Relaxed structures from a DFT study of O2 adsorbed on α-cristobalite SiO2(101) with 4.9 Si-CH3 per nm²

They can include metastable forms and reference structures, such as a clean host or a free molecule. Learned potentials proposed many of the starting structures, and made any amorphous part.

A slab (C8H32O58Si32, net moment 2 μB), relaxed in r2SCAN+rVV10 with the first 40 atoms held:
130
Lattice="12.8567 0 0 -2.0524 12.6918 0 0 0 26" pbc="T T F"
H 7.08 2.814 5
H 3.353 5.987 5
H -0.375 9.16 5
H 8.755 12.333 5
H 1.73 0.184 5.474
H 10.859 3.357 5.474
H 7.132 6.53 5.474
H 3.405 9.703 5.474
O 5.86 1.102 6.332
O 2.133 4.275 6.332
O 11.262 7.448 6.332
O 7.535 10.621 6.332
Si 6.589 2.542 6.355
Si 2.862 5.715 6.355
Si -0.866 8.888 6.355
Si 8.264 12.061 6.355
Si 2.254 0.294 6.843
O 9.267 0.518 6.773
Si 11.383 3.467 6.843
O 5.539 3.691 6.773
Si 7.656 6.64 6.843
O 1.812 6.864 6.773
Si 3.929 9.813 6.843
O 10.941 10.037 6.773
O 0 2.816 6.898
O 9.129 5.989 6.898
O 5.402 9.162 6.898
O 1.675 12.335 6.898
Si 5.232 0.017 7.345
O 2.383 1.84 7.29
Si 1.505 3.19 7.345
O 11.512 5.013 7.29
Si 10.634 6.363 7.345
O 7.785 8.186 7.29
Si 6.907 9.536 7.345
O 4.058 11.358 7.29
O 7.806 2.577 7.414
O 4.078 5.75 7.414
O 0.351 8.923 7.414
O 9.48 12.096 7.414
Si 9.104 1.72 7.843
Si 5.375 4.893 7.84
Si 1.648 8.066 7.841
Si 10.777 11.239 7.84
O 10.408 2.673 7.865
O 6.68 5.846 7.865
O 2.954 9.018 7.865
O -0.774 12.191 7.865
O 5.274 0.632 8.841
O 1.551 3.81 8.84
O 10.672 6.977 8.843
O 6.952 10.152 8.841
O 8.9 1.124 9.326
O 5.162 4.292 9.32
O 1.436 7.468 9.322
O 10.563 10.638 9.319
Si 4.741 0.358 10.339
O 0.26 2.104 10.342
Si 1.014 3.531 10.335
Si 10.145 6.704 10.343
Si 6.418 9.877 10.338
O 9.397 5.274 10.37
O 5.669 8.449 10.361
O 1.939 11.621 10.362
O 11.007 0.592 10.844
Si 9.542 1.269 10.8
O 3.706 1.519 10.767
O 7.277 3.76 10.818
Si 5.814 4.441 10.788
O -0.019 4.692 10.769
O 3.552 6.935 10.817
Si 2.088 7.615 10.79
O 9.111 7.866 10.777
O -0.177 10.105 10.815
Si -1.639 10.789 10.786
O 5.379 11.038 10.761
O 9.689 2.818 11.246
O 5.969 5.992 11.223
O 2.24 9.166 11.229
O -1.481 12.341 11.216
Si 12.505 0.982 11.341
Si 5.041 7.322 11.344
Si 1.31 10.495 11.345
O 5.954 0.392 11.41
O 2.223 3.555 11.414
Si 8.762 4.151 11.353
O 11.362 6.738 11.411
O 7.63 9.912 11.412
O 8.569 0.51 11.839
O 4.842 3.692 11.836
O 1.122 6.861 11.839
O 10.248 10.043 11.838
Si 5.216 12.233 11.85
Si 3.546 2.717 11.853
Si -0.179 5.891 11.854
Si 8.949 9.071 11.857
C 12.471 1.574 13.089
C 8.664 4.734 13.1
C 4.959 7.891 13.097
C 1.219 11.069 13.096
H 11.622 2.246 13.232
H 7.869 5.476 13.191
H 4.127 8.588 13.218
H 0.384 11.764 13.209
H 0.519 2.119 13.359
H 9.591 5.193 13.447
H 5.868 8.399 13.42
H 2.125 11.581 13.423
C 3.388 2.083 13.575
C -0.351 5.261 13.575
C 8.78 8.452 13.583
H 4.212 10.861 13.632
C 5.025 11.583 13.562
H 2.591 1.347 13.679
H 11.703 4.529 13.672
H 7.972 7.729 13.692
H 12.357 0.735 13.778
H 8.424 3.901 13.764
H 4.785 7.043 13.763
H 1.043 10.223 13.764
H 4.325 1.608 13.874
H 0.579 4.78 13.885
H 9.708 7.967 13.892
H 5.944 11.085 13.875
H 3.192 2.902 14.271
H -0.55 6.082 14.267
H 8.591 9.282 14.268
H 4.824 12.393 14.267
O 9.373 1.379 14.715
O 9.855 0.279 14.815

A slab (C8H32O58Si32, net moment 2 μB), relaxed in r2SCAN+rVV10 with the first 40 atoms held:
130
Lattice="12.8567 0 0 -2.0524 12.6918 0 0 0 26" pbc="T T F"
H 7.08 2.814 5
H 3.353 5.987 5
H -0.375 9.16 5
H 8.755 12.333 5
H 1.73 0.184 5.474
H 10.859 3.357 5.474
H 7.132 6.53 5.474
H 3.405 9.703 5.474
O 5.86 1.102 6.332
O 2.133 4.275 6.332
O 11.262 7.448 6.332
O 7.535 10.621 6.332
Si 6.589 2.542 6.355
Si 2.862 5.715 6.355
Si -0.866 8.888 6.355
Si 8.264 12.061 6.355
Si 2.254 0.294 6.843
O 9.267 0.518 6.773
Si 11.383 3.467 6.843
O 5.539 3.691 6.773
Si 7.656 6.64 6.843
O 1.812 6.864 6.773
Si 3.929 9.813 6.843
O 10.941 10.037 6.773
O 0 2.816 6.898
O 9.129 5.989 6.898
O 5.402 9.162 6.898
O 1.675 12.335 6.898
Si 5.232 0.017 7.345
O 2.383 1.84 7.29
Si 1.505 3.19 7.345
O 11.512 5.013 7.29
Si 10.634 6.363 7.345
O 7.785 8.186 7.29
Si 6.907 9.536 7.345
O 4.058 11.358 7.29
O 7.806 2.577 7.414
O 4.078 5.75 7.414
O 0.351 8.923 7.414
O 9.48 12.096 7.414
Si 9.103 1.72 7.841
Si 5.375 4.893 7.84
Si 1.649 8.066 7.843
Si 10.777 11.239 7.84
O 10.408 2.672 7.865
O 6.681 5.845 7.865
O 2.953 9.019 7.865
O -0.774 12.191 7.865
O 5.271 0.631 8.843
O 1.549 3.805 8.841
O 10.675 6.978 8.841
O 6.953 10.156 8.84
O 8.89 1.122 9.322
O 5.161 4.292 9.319
O 1.445 7.47 9.326
O 10.565 10.638 9.32
Si 4.741 0.36 10.342
Si 1.014 3.533 10.339
Si 10.141 6.706 10.339
O 5.658 8.453 10.344
Si 6.415 9.879 10.335
O 0.262 2.106 10.364
O 9.389 5.279 10.364
O 1.937 11.624 10.369
O 11.004 0.59 10.82
Si 9.541 1.271 10.791
O 3.709 1.525 10.773
O 7.275 3.76 10.817
Si 5.814 4.445 10.787
O -0.022 4.697 10.759
O 3.55 6.939 10.847
Si 2.086 7.618 10.8
O 9.107 7.869 10.765
O -0.18 10.107 10.822
Si -1.643 10.789 10.789
O 5.382 11.042 10.766
O 9.693 2.822 11.227
O 5.972 5.997 11.215
O 2.234 9.168 11.243
O -1.487 12.341 11.222
Si 12.493 0.978 11.346
Si 8.762 4.151 11.346
Si 5.049 7.33 11.343
O 5.956 0.393 11.413
O 2.225 3.567 11.414
O 11.354 6.739 11.411
O 7.622 9.903 11.415
Si 1.306 10.499 11.354
O 8.572 0.519 11.839
O 4.843 3.701 11.838
Si -0.187 5.89 11.85
O 1.112 6.861 11.841
O 10.241 10.043 11.837
Si 3.546 2.726 11.856
Si 8.946 9.066 11.853
Si 5.221 12.239 11.853
C 12.411 1.543 13.1
C 8.672 4.723 13.098
C 5.017 7.92 13.091
C 1.212 11.082 13.101
H 11.584 2.245 13.221
H 7.834 5.414 13.213
H 4.167 8.589 13.239
H 0.404 11.81 13.198
H 0.467 2.044 13.426
H 9.576 5.24 13.423
H 5.921 8.467 13.359
H 2.133 11.558 13.44
C 3.379 2.102 13.58
H 11.665 4.518 13.634
C -0.376 5.238 13.562
C 8.788 8.43 13.574
C 5.049 11.605 13.573
H 2.574 1.374 13.686
H 7.994 7.691 13.676
H 4.246 10.874 13.669
H 12.231 0.694 13.763
H 8.502 3.876 13.766
H 4.907 7.08 13.78
H 0.992 10.246 13.769
H 4.309 1.619 13.887
H 0.542 4.735 13.872
H 9.726 7.959 13.875
H 5.979 11.124 13.883
H 3.187 2.928 14.268
H -0.571 6.047 14.268
H 8.586 9.248 14.27
H 4.849 12.425 14.267
O 2.39 6.621 14.808
O 1.905 7.722 14.751

A slab (C8H32O58Si32, net moment 2 μB), relaxed in r2SCAN+rVV10 with the first 40 atoms held:
130
Lattice="12.8567 0 0 -2.0524 12.6918 0 0 0 26" pbc="T T F"
H 7.08 2.814 5
H 3.353 5.987 5
H -0.375 9.16 5
H 8.755 12.333 5
H 1.73 0.184 5.474
H 10.859 3.357 5.474
H 7.132 6.53 5.474
H 3.405 9.703 5.474
O 5.86 1.102 6.332
O 2.133 4.275 6.332
O 11.262 7.448 6.332
O 7.535 10.621 6.332
Si 6.589 2.542 6.355
Si 2.862 5.715 6.355
Si -0.866 8.888 6.355
Si 8.264 12.061 6.355
Si 2.254 0.294 6.843
O 9.267 0.518 6.773
Si 11.383 3.467 6.843
O 5.539 3.691 6.773
Si 7.656 6.64 6.843
O 1.812 6.864 6.773
Si 3.929 9.813 6.843
O 10.941 10.037 6.773
O 0 2.816 6.898
O 9.129 5.989 6.898
O 5.402 9.162 6.898
O 1.675 12.335 6.898
Si 5.232 0.017 7.345
O 2.383 1.84 7.29
Si 1.505 3.19 7.345
O 11.512 5.013 7.29
Si 10.634 6.363 7.345
O 7.785 8.186 7.29
Si 6.907 9.536 7.345
O 4.058 11.358 7.29
O 7.806 2.577 7.414
O 4.078 5.75 7.414
O 0.351 8.923 7.414
O 9.48 12.096 7.414
Si 9.104 1.719 7.843
Si 5.375 4.893 7.841
Si 1.648 8.066 7.841
Si 10.777 11.239 7.841
O 10.408 2.674 7.865
O 6.681 5.845 7.865
O 2.954 9.018 7.865
O -0.774 12.191 7.865
O 5.272 0.632 8.842
O 1.547 3.813 8.839
O 10.676 6.976 8.842
O 6.95 10.149 8.843
O 8.907 1.12 9.326
O 5.161 4.295 9.321
O 1.435 7.47 9.322
O 10.56 10.644 9.322
Si 4.732 0.364 10.338
O 0.246 2.111 10.338
Si 1.004 3.537 10.332
Si 10.136 6.714 10.339
Si 6.412 9.885 10.341
O 9.373 5.293 10.373
O 5.654 8.461 10.37
O 1.925 11.63 10.363
Si 9.539 1.28 10.803
O 3.7 1.531 10.759
O 7.268 3.764 10.831
Si 5.806 4.448 10.792
O -0.027 4.702 10.762
O 3.543 6.941 10.83
Si 2.08 7.622 10.794
O 9.109 7.888 10.751
O -0.187 10.111 10.822
Si -1.648 10.797 10.791
O 5.383 11.057 10.757
O 11.001 0.6 10.873
O 9.691 2.834 11.227
O 5.962 6 11.224
O 2.231 9.174 11.229
O -1.49 12.349 11.222
Si 1.301 10.503 11.348
O 5.941 0.397 11.415
Si 12.504 0.995 11.354
O 2.211 3.563 11.412
Si 8.756 4.159 11.354
O 11.346 6.742 11.414
Si 5.034 7.33 11.352
O 7.62 9.915 11.419
O 8.552 0.54 11.843
O 4.829 3.703 11.838
O 1.107 6.872 11.839
O 10.239 10.05 11.842
Si 3.534 2.724 11.851
Si -0.191 5.898 11.851
Si 8.943 9.073 11.851
Si 5.21 12.247 11.851
C 12.517 1.61 13.099
C 8.676 4.713 13.112
C 4.957 7.895 13.106
C 1.213 11.08 13.1
H 7.836 5.397 13.245
H 4.154 8.626 13.221
H 0.367 11.76 13.217
H 11.561 2.076 13.344
H 0.441 2.355 13.257
H 9.581 5.226 13.436
H 5.884 8.361 13.441
H 2.111 11.61 13.418
C 3.363 2.086 13.569
C -0.368 5.264 13.571
H 7.998 7.642 13.623
C 8.782 8.396 13.556
C 5.028 11.593 13.562
H 2.546 1.372 13.667
H 11.715 4.501 13.653
H 4.171 10.926 13.656
H 12.685 0.795 13.804
H 8.515 3.855 13.769
H 4.74 7.051 13.765
H 9.723 7.925 13.848
H 1.058 10.233 13.772
H 5.92 11.028 13.842
O 8.444 11.883 13.783
H 4.287 1.588 13.871
H 0.575 4.823 13.902
H 3.183 2.908 14.266
H -0.613 6.078 14.257
H 8.563 9.182 14.281
H 4.907 12.409 14.278
O 8.466 12.059 14.977

A slab (C8H32O58Si32), relaxed in r2SCAN+rVV10 with the first 40 atoms held:
130
Lattice="12.8567 0 0 -2.0524 12.6918 0 0 0 26" pbc="T T F"
H 7.08 2.814 5
H 3.353 5.987 5
H -0.375 9.16 5
H 8.755 12.333 5
H 1.73 0.184 5.474
H 10.859 3.357 5.474
H 7.132 6.53 5.474
H 3.405 9.703 5.474
O 5.86 1.102 6.332
O 2.133 4.275 6.332
O 11.262 7.448 6.332
O 7.535 10.621 6.332
Si 6.589 2.542 6.355
Si 2.862 5.715 6.355
Si -0.866 8.888 6.355
Si 8.264 12.061 6.355
Si 2.254 0.294 6.843
O 9.267 0.518 6.773
Si 11.383 3.467 6.843
O 5.539 3.691 6.773
Si 7.656 6.64 6.843
O 1.812 6.864 6.773
Si 3.929 9.813 6.843
O 10.941 10.037 6.773
O 0 2.816 6.898
O 9.129 5.989 6.898
O 5.402 9.162 6.898
O 1.675 12.335 6.898
Si 5.232 0.017 7.345
O 2.383 1.84 7.29
Si 1.505 3.19 7.345
O 11.512 5.013 7.29
Si 10.634 6.363 7.345
O 7.785 8.186 7.29
Si 6.907 9.536 7.345
O 4.058 11.358 7.29
O 7.806 2.577 7.414
O 4.078 5.75 7.414
O 0.351 8.923 7.414
O 9.48 12.096 7.414
Si 9.105 1.72 7.841
Si 5.374 4.892 7.843
Si 1.648 8.065 7.844
Si 10.777 11.238 7.839
O 10.409 2.673 7.865
O 6.68 5.845 7.865
O 2.954 9.018 7.865
O -0.776 12.193 7.866
O 5.264 0.635 8.842
O 1.56 3.825 8.826
O 10.673 6.978 8.843
O 6.945 10.147 8.844
O 8.92 1.119 9.326
O 5.158 4.294 9.324
O 1.433 7.475 9.327
O 10.557 10.635 9.316
Si 4.725 0.368 10.341
O 0.252 2.14 10.321
Si 1.014 3.57 10.318
Si 10.13 6.717 10.34
Si 6.407 9.885 10.343
O 9.361 5.299 10.365
O 5.647 8.461 10.379
O 1.928 11.628 10.363
O -0.027 4.733 10.71
Si 9.537 1.295 10.806
O 3.686 1.527 10.771
O 7.261 3.767 10.836
Si 5.795 4.442 10.8
O 3.531 6.942 10.841
Si 2.068 7.624 10.804
O 9.105 7.892 10.758
O -0.186 10.112 10.821
Si -1.648 10.789 10.784
O 5.381 11.06 10.759
O 11.004 0.618 10.899
O 9.684 2.847 11.227
O 5.945 5.996 11.232
O 2.224 9.174 11.242
O -1.486 12.352 11.182
Si 12.525 0.992 11.28
O 5.94 0.401 11.412
O 2.221 3.598 11.386
Si 8.748 4.171 11.354
O 11.334 6.739 11.424
Si 5.023 7.329 11.36
O 7.617 9.922 11.419
Si 1.3 10.508 11.354
O 8.555 0.545 11.842
O 4.828 3.685 11.845
Si -0.2 5.888 11.843
O 1.089 6.875 11.848
O 10.236 10.059 11.838
Si 5.209 12.253 11.849
Si 3.514 2.729 11.857
Si 8.941 9.082 11.854
O -0.202 1.655 12.797
C 8.675 4.735 13.108
C 4.95 7.898 13.113
C 1.208 11.096 13.098
H 7.867 5.46 13.229
H 4.124 8.601 13.235
H 0.429 11.855 13.195
H 9.602 5.204 13.439
H 5.864 8.398 13.434
H 2.145 11.536 13.441
H 11.741 4.349 13.516
C -0.374 5.149 13.518
C 3.261 2.115 13.57
C 8.781 8.444 13.573
C 5.053 11.614 13.569
O 12.228 0.573 13.702
H 2.326 1.559 13.655
H 7.973 7.72 13.678
H 4.255 10.878 13.671
H 10.286 1.318 13.775
H 8.466 3.889 13.767
H 0.578 4.706 13.819
H 4.77 7.051 13.78
H 0.954 10.269 13.764
H 4.085 1.47 13.882
H 9.711 7.954 13.869
H 5.989 11.135 13.865
H 3.213 2.958 14.263
H -0.656 5.893 14.265
H 8.6 9.265 14.269
H 4.857 12.431 14.266
C 11.134 1.092 14.428
H 11.43 1.98 14.994
H 10.865 0.286 15.114

A slab (C8H32O58Si32, net moment 2 μB), relaxed in r2SCAN+rVV10 with the first 40 atoms held:
130
Lattice="12.8567 0 0 -2.0524 12.6918 0 0 0 26" pbc="T T F"
H 7.08 2.81 5
H 3.35 5.99 5
H -0.38 9.16 5
H 8.76 12.33 5
H 1.73 0.18 5.47
H 10.86 3.36 5.47
H 7.13 6.53 5.47
H 3.4 9.7 5.47
O 5.86 1.1 6.33
O 2.13 4.28 6.33
O 11.26 7.45 6.33
O 7.54 10.62 6.33
Si 6.59 2.54 6.36
Si 2.86 5.72 6.36
Si -0.87 8.89 6.36
Si 8.26 12.06 6.36
Si 2.25 0.29 6.84
O 9.27 0.52 6.77
Si 11.38 3.47 6.84
O 5.54 3.69 6.77
Si 7.66 6.64 6.84
O 1.81 6.86 6.77
Si 3.93 9.81 6.84
O 10.94 10.04 6.77
O 0 2.82 6.9
O 9.13 5.99 6.9
O 5.4 9.16 6.9
O 1.68 12.34 6.9
Si 5.23 0.02 7.34
O 2.38 1.84 7.29
Si 1.5 3.19 7.34
O 11.51 5.01 7.29
Si 10.63 6.36 7.34
O 7.78 8.19 7.29
Si 6.91 9.54 7.34
O 4.06 11.36 7.29
O 7.81 2.58 7.41
O 4.08 5.75 7.41
O 0.35 8.92 7.41
O 9.48 12.1 7.41
Si 9.104 1.72 7.84
Si 5.377 4.893 7.837
Si 1.647 8.064 7.838
Si 10.774 11.24 7.839
O 10.408 2.673 7.863
O 6.684 5.844 7.86
O 2.952 9.016 7.861
O -0.774 12.187 7.864
O 5.275 0.636 8.838
O 1.547 3.807 8.838
O 10.677 6.975 8.838
O 6.954 10.161 8.835
O 8.89 1.118 9.318
O 5.166 4.292 9.316
O 1.439 7.469 9.321
O 10.555 10.639 9.317
Si 4.75 0.352 10.338
Si 1.02 3.525 10.335
Si 10.151 6.698 10.337
O 5.683 8.442 10.342
Si 6.427 9.874 10.333
O 0.272 2.095 10.352
O 9.401 5.27 10.358
O 1.956 11.611 10.357
O 11.01 0.583 10.809
Si 9.546 1.263 10.786
O 3.71 1.506 10.778
O 7.283 3.757 10.811
Si 5.819 4.437 10.784
O -0.02 4.679 10.773
O 3.559 6.939 10.814
Si 2.091 7.612 10.79
O 9.116 7.858 10.768
O -0.173 10.106 10.791
Si -1.638 10.784 10.781
O 5.387 11.026 10.775
O 9.698 2.813 11.224
O 5.973 5.988 11.222
O 2.234 9.159 11.243
O -1.484 12.334 11.22
Si 12.498 0.972 11.337
Si 8.771 4.144 11.341
Si 5.052 7.323 11.332
Si 1.309 10.493 11.337
O 5.966 0.386 11.407
O 2.234 3.556 11.407
O 11.365 6.73 11.408
O 7.64 9.903 11.406
O 8.582 0.507 11.835
O 4.852 3.684 11.832
O 1.127 6.847 11.832
O 10.258 10.029 11.834
Si 3.551 2.714 11.854
Si -0.176 5.883 11.853
Si 8.957 9.059 11.851
Si 5.228 12.231 11.854
C 12.412 1.549 13.088
C 8.686 4.717 13.093
C 4.978 7.916 13.076
C 1.184 11.085 13.079
H 0.464 11.904 13.127
H 11.579 2.246 13.202
H 7.859 5.422 13.207
H 4.2 8.675 13.165
H 0.463 2.061 13.409
H 9.598 5.218 13.418
H 5.916 8.359 13.412
H 2.13 11.445 13.482
C 3.386 2.101 13.582
C -0.348 5.261 13.578
C 8.794 8.43 13.574
C 5.056 11.61 13.579
H 2.556 1.406 13.706
H 11.715 4.521 13.677
H 4.725 7.094 13.75
H 8.002 7.689 13.676
H 0.817 10.283 13.722
H 4.243 10.893 13.688
H 12.238 0.705 13.758
H 8.501 3.873 13.76
H 4.302 1.586 13.878
H 0.588 4.794 13.894
H 9.732 7.962 13.88
H 5.981 11.114 13.884
H 3.236 2.937 14.27
H -0.558 6.084 14.264
H 8.588 9.25 14.266
H 4.878 12.438 14.268
O 1.872 7.834 14.72
O 2.451 8.642 15.403
